Relaxed surfaces of HfTe4 (P4/mcc)

Miller indices refer to the conventional cell with roughly a = 6.7 Å, c = 7.5 Å. A slab's termination, or an adsorbate's site, needn't be the most stable one. Unless it was free, the lattice is the bulk crystal's, which may come from another functional.

A (101) slab (6 Hf and 24 Te atoms), relaxed in r2SCAN+rVV10:
30
Lattice="6.5771 0 0 0 9.7779 0 0 0 28.2414" pbc="T T F"
Te 5.989 2.306 6.413
Te 0.666 6.669 7.528
Te 0.984 1.219 8.361
Hf 0.078 4.109 8.431
Te 4.41 5.933 8.522
Te 5.695 9.552 10.012
Te 2.289 4.731 10.163
Hf 0.03 6.745 10.451
Te 2.167 8.693 10.946
Te 5.564 3.899 11.043
Te 4.42 7.473 12.281
Te 0.926 2.428 12.558
Hf 0.008 9.418 12.888
Te 0.913 6.57 13.304
Te 4.387 1.566 13.443
Te 2.19 0.293 14.798
Te 5.664 5.067 14.938
Hf 6.569 2.219 15.353
Te 5.651 9.209 15.683
Te 2.157 4.165 15.961
Te 1.013 7.738 17.198
Te 4.41 2.944 17.296
Hf 6.547 4.892 17.79
Te 4.288 6.906 18.078
Te 0.882 2.085 18.229
Te 2.168 5.704 19.72
Hf 6.499 7.529 19.81
Te 5.593 0.64 19.88
Te 5.911 4.968 20.714
Te 0.588 9.332 21.828

A (112) slab (8 Hf and 32 Te atoms), relaxed in r2SCAN+rVV10:
40
Lattice="9.3014 0 0 0 11.7841 0 0 0 25.3286" pbc="T T F"
Te 9.059 1.764 6.621
Te 4.893 7.656 6.621
Te 2.304 1.495 7.608
Te 2.347 7.387 7.608
Te 5.521 0.134 8.386
Te 8.431 6.026 8.386
Hf 0.323 3.524 8.679
Hf 4.327 9.416 8.679
Te 2.575 5.24 9.452
Te 2.076 11.132 9.452
Te 7.144 3.858 10.126
Te 6.808 9.75 10.126
Hf 0.08 5.614 11.222
Hf 4.57 11.506 11.222
Te 0.93 2.693 11.318
Te 3.72 8.585 11.318
Te 3.804 2.52 11.387
Te 0.847 8.412 11.387
Te 6.798 1.549 11.954
Te 7.154 7.441 11.954
Te 2.147 5.886 13.374
Te 2.504 11.778 13.374
Te 8.454 4.915 13.942
Te 5.498 10.807 13.942
Te 5.581 4.742 14.011
Te 8.371 10.634 14.011
Hf 4.731 1.821 14.107
Hf 9.221 7.713 14.107
Te 2.493 3.577 15.203
Te 2.157 9.469 15.203
Te 7.226 2.195 15.877
Te 6.726 8.087 15.877
Hf 4.974 3.911 16.65
Hf 8.978 9.803 16.65
Te 3.78 1.409 16.943
Te 0.87 7.301 16.943
Te 6.998 0.048 17.721
Te 6.954 5.94 17.721
Te 4.408 5.671 18.708
Te 0.242 11.563 18.708

A (111) slab (6 Hf and 24 Te atoms), relaxed in r2SCAN+rVV10:
30
Lattice="9.3014 0 0 4.6507 8.601 0 0 0 26.5069" pbc="T T F"
Te 5.202 7.463 7.441
Te 2.524 3.028 8.223
Te 11.923 7.17 8.328
Te 5.566 2.458 8.631
Hf 4.499 5.018 8.921
Te 8.404 2.252 9.413
Te 6.892 6.142 10.038
Hf 4.637 8.203 10.328
Te 2.235 1.501 10.576
Te 10.273 5.323 11.445
Te 3.793 5.485 11.587
Te 7.109 0.589 12.002
Hf 9.307 2.599 12.238
Te 7.184 4.633 12.439
Te 5.541 8.485 13.138
Te 8.411 8.317 13.369
Te 2.118 3.567 14.068
Hf 9.296 5.602 14.269
Te 11.494 7.612 14.505
Te 5.509 2.715 14.92
Te 8.33 2.878 15.062
Te 7.066 6.7 15.931
Hf 9.315 8.599 16.179
Te 2.409 2.058 16.469
Te 10.199 5.948 17.094
Hf 4.802 3.182 17.585
Te 3.735 5.742 17.875
Te 6.68 1.03 18.179
Te 6.777 5.173 18.283
Te 4.1 0.738 19.066

A (212) slab (10 Hf and 40 Te atoms), relaxed in r2SCAN+rVV10:
50
Lattice="9.7779 0 0 -4.424 14.0256 0 0 0 26.1745" pbc="T T F"
Te 0.587 8.732 7.32
Te 8.825 0.188 7.688
Te 4.971 10.519 7.815
Te 1.317 4.912 8.099
Te 2.355 2.367 8.154
Te -0.52 10.941 8.499
Te 6.54 2.526 8.67
Hf 2.393 10.23 8.844
Hf -0.461 2.696 8.924
Te 4.245 8.183 9.623
Te 2.992 12.942 9.743
Te 5.068 4.552 10.061
Te -2.807 13.079 10.573
Te -1.967 9.833 10.734
Hf 2.291 3.811 10.785
Te -0.582 4.84 10.848
Hf 5.026 10.882 10.774
Te 0.37 1.503 11.339
Te 2.979 6.5 11.745
Te 2.167 10.101 11.661
Te 4.224 1.937 12.014
Te 0.686 12.43 12.408
Te 6.864 6.851 12.906
Te 7.715 3.688 12.989
Hf 4.874 4.651 13.044
Hf -2.085 11.65 13.13
Te 4.852 12.613 13.185
Te 5.704 9.45 13.269
Te 2.104 3.871 13.767
Te 2.99 0.338 14.161
Te -0.19 9.801 14.429
Te 0.622 6.2 14.514
Te 6.843 0.772 14.836
Te 3.371 11.461 15.327
Hf 7.541 5.418 15.4
Te 4.756 6.468 15.44
Hf 0.498 12.49 15.389
Te 5.596 3.222 15.602
Te -2.278 11.749 16.114
Te -0.202 3.359 16.432
Te -1.456 8.118 16.551
Hf 0.397 6.071 17.33
Hf 3.25 13.605 17.25
Te -3.751 13.775 17.505
Te 3.309 5.359 17.676
Te 0.434 13.934 18.021
Te 1.472 11.389 18.075
Te 7.597 5.782 18.359
Te 8.166 2.088 18.486
Te 2.202 7.569 18.854

A (302) slab (12 Hf and 48 Te atoms), relaxed in r2SCAN+rVV10:
60
Lattice="6.5771 0 0 0 25.3805 0 0 0 26.2237" pbc="T T F"
Te 0.62 5.633 7.239
Te 5.957 18.323 7.239
Te 5.859 10.096 7.48
Te 0.718 22.786 7.48
Te 2.139 9.636 8.572
Te 4.438 22.326 8.572
Hf 6.515 7.795 8.857
Hf 0.062 20.485 8.857
Te 5.937 0.763 9.322
Te 5.595 4.972 9.349
Te 0.64 13.453 9.322
Te 0.982 17.662 9.349
Te 2.147 0.216 10.258
Hf 6.548 10.827 10.326
Te 4.43 12.907 10.258
Hf 0.03 23.517 10.326
Te 4.267 8.767 10.395
Te 2.31 21.457 10.395
Te 0.889 3.942 11.255
Te 5.688 16.632 11.255
Te 0.999 8.109 11.481
Te 5.578 20.8 11.481
Te 2.205 11.89 11.983
Te 4.372 24.58 11.983
Hf 0.012 1.203 12.121
Hf 6.565 13.893 12.121
Te 4.423 3.242 12.355
Te 2.154 15.932 12.355
Te 5.55 11.234 13.066
Te 1.027 23.925 13.066
Te 5.55 7.014 13.158
Te 1.027 19.704 13.158
Te 2.154 2.316 13.868
Te 4.423 15.006 13.868
Hf 6.565 4.355 14.102
Hf 0.012 17.046 14.102
Te 2.205 6.358 14.241
Te 4.372 19.049 14.241
Te 0.999 10.139 14.742
Te 5.578 22.829 14.742
Te 5.688 1.616 14.969
Te 0.889 14.306 14.969
Te 4.267 9.481 15.829
Te 2.31 22.171 15.829
Hf 6.548 7.421 15.897
Hf 0.03 20.111 15.897
Te 4.43 5.342 15.965
Te 2.147 18.032 15.965
Te 0.982 0.586 16.875
Te 0.64 4.795 16.902
Te 5.595 13.276 16.875
Te 5.937 17.485 16.902
Hf 6.515 10.453 17.367
Hf 0.062 23.143 17.367
Te 2.139 8.613 17.652
Te 4.438 21.303 17.652
Te 5.859 8.153 18.743
Te 0.718 20.843 18.743
Te 0.62 12.615 18.985
Te 5.957 25.305 18.985

A (213) slab (12 Hf and 48 Te atoms), relaxed in r2SCAN+rVV10:
60
Lattice="11.7841 0 0 3.6709 14.2413 0 0 0 25.2574" pbc="T T F"
Te 7.488 2.828 6.769
Te 8.332 5.454 6.886
Te 0.648 0.104 7.261
Te 2.715 10.045 7.584
Te 8.763 11.56 7.645
Te 9.615 14.195 7.651
Te 13.257 6.371 8.021
Te 12.263 2.775 8.232
Hf 6.786 13.56 8.272
Hf 9.477 3.587 8.551
Te 12.305 9.204 9.02
Te 6.11 8.833 9.511
Te 5.266 6.094 9.642
Hf 3.237 8.13 9.567
Te 11.178 5.609 9.746
Te 9.723 1.038 9.909
Te 3.957 1.22 10.088
Te 12.033 11.899 10.13
Te 6.337 11.921 10.386
Hf 9.278 12.844 10.359
Hf 11.535 3.042 11.234
Te 8.588 3.969 11.252
Te 2.541 4.099 11.539
Te 7.461 0.557 11.613
Te 1.615 0.859 11.691
Te 3.713 10.014 11.722
Te 9.663 10.312 11.79
Te 8.353 6.738 12.028
Te 2.546 6.86 12.12
Hf 5.47 7.637 12.168
Hf 11.528 12.282 13.09
Te 14.452 13.058 13.137
Te 8.645 13.18 13.23
Te 7.334 9.607 13.467
Te 13.284 9.904 13.535
Te 11.713 4.818 13.566
Te 5.866 5.12 13.644
Te 10.786 1.579 13.719
Te 4.739 1.709 14.006
Hf 1.792 2.636 14.023
Hf 7.72 7.074 14.898
Te 10.661 7.997 14.872
Te 4.965 8.019 15.127
Te 9.37 4.457 15.169
Te 3.604 4.639 15.348
Te 2.149 0.068 15.512
Te 11.732 13.825 15.615
Te 10.888 11.085 15.746
Hf 13.761 11.789 15.691
Te 4.692 10.714 16.238
Hf 3.85 2.091 16.707
Te 1.064 2.902 17.026
Hf 10.212 6.359 16.985
Te 3.741 13.547 17.236
Te 7.383 5.723 17.606
Te 8.235 8.358 17.612
Te 14.283 9.874 17.673
Te 12.679 5.574 17.996
Te 4.995 0.223 18.371
Te 5.839 2.849 18.488

A (312) slab (12 Hf and 48 Te atoms), relaxed in r2SCAN+rVV10 with the first 26 atoms held:
60
Lattice="11.7841 0 0 -2.8994 14.73 0 0 0 26.2971" pbc="T T F"
Te -1.943 10.544 11.081
Te 1.519 13.003 11.106
Te 4.164 10.414 11.187
Te 7.62 7.206 11.504
Te 10.266 4.618 11.585
Te 1.943 7.076 11.61
Te 4.374 4.79 11.796
Hf 6.231 0.338 12.247
Hf 4.781 7.703 12.247
Te 6.639 3.251 12.698
Te 9.069 0.965 12.884
Te 0.747 3.423 12.909
Te 3.393 0.835 12.99
Te 3.949 12.357 13.307
Te 6.595 9.768 13.388
Te -1.728 12.227 13.413
Te 0.703 9.941 13.6
Hf 2.56 5.489 14.05
Hf 1.111 12.854 14.05
Te 2.968 8.402 14.501
Te 5.399 6.116 14.687
Te 8.86 8.574 14.712
Te -0.278 5.986 14.793
Te 3.177 2.778 15.11
Te 5.823 0.189 15.191
Te 9.285 2.648 15.216
Te 8.995 2.801 7.406
Te 0.174 6.506 7.539
Te 11.397 0.152 7.642
Te 6.614 11.221 7.821
Te 8.883 9.692 8.062
Hf 10.878 4.315 8.884
Te 8.085 4.996 8.944
Hf 8.986 12.454 9.084
Te -0.429 13.943 9.246
Te 1.927 5.313 9.287
Te 5.7 7.669 9.502
Te 5.774 1.645 9.611
Te -0.332 1.712 9.948
Te 5.009 14.341 9.885
Hf 8.421 2.429 10.412
Hf 7.034 10.006 10.534
Te 7.267 12.907 11.203
Te 0.075 0.284 15.094
Hf 0.307 3.186 15.763
Hf -1.079 10.763 15.886
Te 7.674 11.48 16.349
Te -0.567 13.581 16.412
Te 1.568 11.547 16.686
Te 1.641 5.523 16.795
Te 5.415 7.879 17.01
Te 4.872 13.979 17.052
Hf 10.14 0.738 17.213
Te -0.743 8.196 17.353
Hf 8.248 8.877 17.414
Te 10.243 3.5 18.236
Te 0.728 1.971 18.477
Te 7.729 13.04 18.655
Te 7.167 6.686 18.758
Te -1.653 10.391 18.891

A (102) slab (8 Hf and 32 Te atoms), relaxed in r2SCAN+rVV10:
40
Lattice="6.5771 0 0 0 15.0126 0 0 0 26.794" pbc="T T F"
Te 5.67 7.412 6.605
Te 0.907 14.919 6.605
Te 0.793 5.762 7.973
Te 5.784 13.268 7.973
Hf 0.053 0.963 9.03
Hf 6.524 8.47 9.03
Te 5.631 3.692 9.144
Te 0.946 11.198 9.144
Te 2.147 2.694 9.773
Te 4.43 10.2 9.773
Te 4.343 1.052 10.72
Te 2.234 8.558 10.72
Te 5.583 7.348 11.43
Te 0.994 14.855 11.43
Hf 6.562 2.702 11.904
Hf 0.016 10.209 11.904
Te 0.942 5.452 12.347
Te 5.635 12.958 12.347
Te 4.365 4.323 12.961
Te 2.212 11.829 12.961
Te 2.212 2.651 13.833
Te 4.365 10.157 13.833
Te 5.635 1.522 14.447
Te 0.942 9.029 14.447
Hf 0.016 4.272 14.89
Hf 6.562 11.778 14.89
Te 5.583 7.132 15.364
Te 0.994 14.638 15.364
Te 2.234 5.922 16.074
Te 4.343 13.429 16.074
Te 4.43 4.28 17.021
Te 2.147 11.786 17.021
Te 0.946 3.282 17.65
Te 5.631 10.789 17.65
Hf 6.524 6.011 17.764
Hf 0.053 13.517 17.764
Te 5.784 1.212 18.821
Te 0.793 8.719 18.821
Te 5.67 7.068 20.189
Te 0.907 14.574 20.189

A (100) slab (4 Hf and 16 Te atoms), relaxed in r2SCAN+rVV10:
20
Lattice="6.5771 0 0 0 7.2353 0 0 0 25.9315" pbc="T T F"
Te 0.677 0 7.705
Te 5.901 3.618 7.705
Te 4.513 0 8.735
Te 2.064 3.618 8.735
Hf 0 1.809 9.882
Hf 0 5.426 9.882
Te 2.188 0 10.73
Te 4.389 3.618 10.73
Te 5.527 0 12.035
Te 1.05 3.618 12.035
Te 1.05 0 13.896
Te 5.527 3.618 13.896
Te 4.389 0 15.201
Te 2.188 3.618 15.201
Hf 0 1.809 16.05
Hf 0 5.426 16.05
Te 2.064 0 17.196
Te 4.513 3.618 17.196
Te 5.901 0 18.226
Te 0.677 3.618 18.226

A (211) slab (8 Hf and 32 Te atoms), relaxed in r2SCAN+rVV10 with the first 20 atoms held:
40
Lattice="9.7779 0 0 -0.9298 11.7473 0 0 0 27.5432" pbc="T T F"
Hf 1.338 6.357 11.728
Te 6.483 10.037 11.869
Te 6.818 4.153 12.109
Te 4.736 1.55 12.348
Te 4.141 7.197 12.268
Te 0.618 9.147 12.47
Te 1.212 3.499 12.55
Te 8.313 6.544 12.71
Te 8.648 0.66 12.95
Hf 4.015 4.34 13.09
Hf 6.692 2.324 14.453
Te 2.059 6.004 14.594
Te 2.394 0.12 14.834
Te 9.495 3.165 14.993
Te -0.618 9.265 15.073
Te 5.971 5.114 15.195
Te 5.636 11.214 15.275
Te 3.889 2.511 15.434
Te 3.295 8.375 15.674
Hf 9.369 0.308 15.815
Te 7.785 9.134 7.479
Te 3.316 11.214 8.556
Te 8.659 11.184 9.078
Te -0.331 5.888 9.235
Hf 5.878 10.338 9.229
Te 1.406 8.018 9.26
Te 5.852 1.392 9.708
Te 5.586 7.518 9.79
Te 3.115 4.506 10.306
Hf 8.471 8.373 10.385
Te 7.593 2.158 17.237
Hf 1.307 10.038 17.158
Te 4.856 5.273 17.835
Te 4.192 10.894 17.753
Te 1.26 0.776 18.308
Hf 3.899 8.074 18.314
Te 8.372 10.394 18.284
Te 1.119 7.228 18.465
Te 6.462 7.198 18.987
Te 1.993 9.278 20.064
